Relaxed structures: Fm-3m Pb(100) on P4/nmm PrOI(001)

5 cells of Pb(100) on 4 of PrOI(001), with [031] along [100]; the film is strained by +4.6% and +4.6% in the plane and −7.3% along its normal. The learned potential PET-MAD placed the film on the substrate, for up to three pairs of terminations. DFT then relaxed up to 6 Å on each side of the interface, with the rest of the substrate held and the rest of the film rigid, and the same atoms of each slab alone.

The interface (I16O16Pb25Pr16), relaxed in r2SCAN+rVV10:
73
Lattice="8.2093 0 0 0 8.2093 0 0 0 43.2" pbc="T T F"
I 2.054 4.103 7.545
I 6.159 4.103 7.545
I 2.054 8.208 7.545
I 6.159 8.208 7.545
Pr 0.004 2.047 9.482
Pr 4.108 2.047 9.482
Pr 0.004 6.152 9.482
Pr 4.108 6.152 9.482
O 2.055 2.049 10.689
O 6.16 2.049 10.689
O 0.004 4.103 10.69
O 4.109 4.103 10.69
O 2.055 6.154 10.689
O 6.16 6.154 10.689
O 0.004 8.208 10.69
O 4.109 8.208 10.69
Pr 2.052 0 11.907
Pr 6.157 0 11.907
Pr 2.052 4.105 11.907
Pr 6.157 4.105 11.907
I 0 2.052 13.786
I 4.105 2.052 13.786
I 0 6.157 13.786
I 4.105 6.157 13.786
I 2.052 0 16.907
I 6.157 0 16.907
I 2.052 4.105 16.907
I 6.157 4.105 16.907
Pr 0 2.052 18.786
Pr 4.105 2.052 18.786
Pr 0 6.157 18.786
Pr 4.105 6.157 18.786
O 0 0 19.966
O 4.105 0 19.966
O 2.05 2.052 19.966
O 6.156 2.053 19.967
O 0 4.105 19.967
O 4.105 4.105 19.967
O 2.053 6.157 19.967
O 6.159 6.157 19.967
Pr 2.051 -0.001 21.147
Pr 6.159 0 21.147
Pr 2.051 4.105 21.148
Pr 6.158 4.105 21.148
I 4.081 2.048 23.025
I 8.189 2.052 23.047
I 0.021 6.159 23.049
I 4.128 6.159 23.03
Pb 6.484 7.37 26.749
Pb 1.516 0.768 26.75
Pb 4.858 2.462 26.785
Pb 8.092 4.079 26.759
Pb 3.14 5.689 26.777
Pb 7.295 1.61 28.816
Pb 2.351 3.224 28.806
Pb 5.635 4.926 28.815
Pb 0.703 6.534 28.818
Pb 4.001 8.177 28.778
Pb 1.534 0.791 31.04
Pb 4.818 2.433 31.04
Pb 8.101 4.074 31.04
Pb 3.176 5.716 31.04
Pb 6.46 7.358 31.04
Pb 7.281 1.607 33.443
Pb 2.355 3.249 33.443
Pb 5.639 4.891 33.443
Pb 0.713 6.533 33.443
Pb 3.997 8.175 33.443
Pb 1.537 0.786 35.639
Pb 4.82 2.428 35.639
Pb 8.104 4.069 35.639
Pb 3.179 5.711 35.639
Pb 6.462 7.353 35.639

The strained slab of Fm-3m Pb(100) alone (Pb25), relaxed in r2SCAN+rVV10:
25
Lattice="8.2093 0 0 0 8.2093 0 0 0 22.4" pbc="T T F"
Pb 1.533 0.802 6.874
Pb 4.817 2.44 6.875
Pb 8.091 4.071 6.877
Pb 3.166 5.707 6.876
Pb 6.439 7.353 6.875
Pb 7.272 1.604 8.915
Pb 2.351 3.253 8.922
Pb 5.627 4.896 8.923
Pb 0.704 6.542 8.909
Pb 3.986 8.18 8.914
Pb 1.525 0.792 11.162
Pb 4.809 2.434 11.162
Pb 8.093 4.075 11.162
Pb 3.167 5.717 11.162
Pb 6.451 7.359 11.162
Pb 7.272 1.609 13.565
Pb 2.346 3.25 13.565
Pb 5.63 4.892 13.565
Pb 0.705 6.534 13.565
Pb 3.988 8.176 13.565
Pb 1.528 0.787 15.76
Pb 4.812 2.429 15.76
Pb 8.096 4.071 15.76
Pb 3.17 5.712 15.76
Pb 6.454 7.354 15.76
